Relaxed surfaces of Ta2WC2Au2 (R3m)

Miller indices refer to the conventional cell with roughly a = 3.0 Å, c = 35.5 Å. A slab's termination, or an adsorbate's site, needn't be the most stable one. Unless it was free, the lattice is the bulk crystal's, which may come from another functional.

A (0001) slab (2 Au, 2 C, 2 Ta and 1 W atoms), relaxed in r2SCAN with the first 3 atoms held:
7
Lattice="3.0686 0 0 -1.5343 2.6575 0 0 0 24.4134" pbc="T T F"
C 0 0 10.816
Ta 0 1.772 12.178
C 1.534 0.886 13.471
Au 0 0 7.478
W 1.534 0.886 9.662
Ta 0 0 14.743
Au 1.534 0.886 16.947
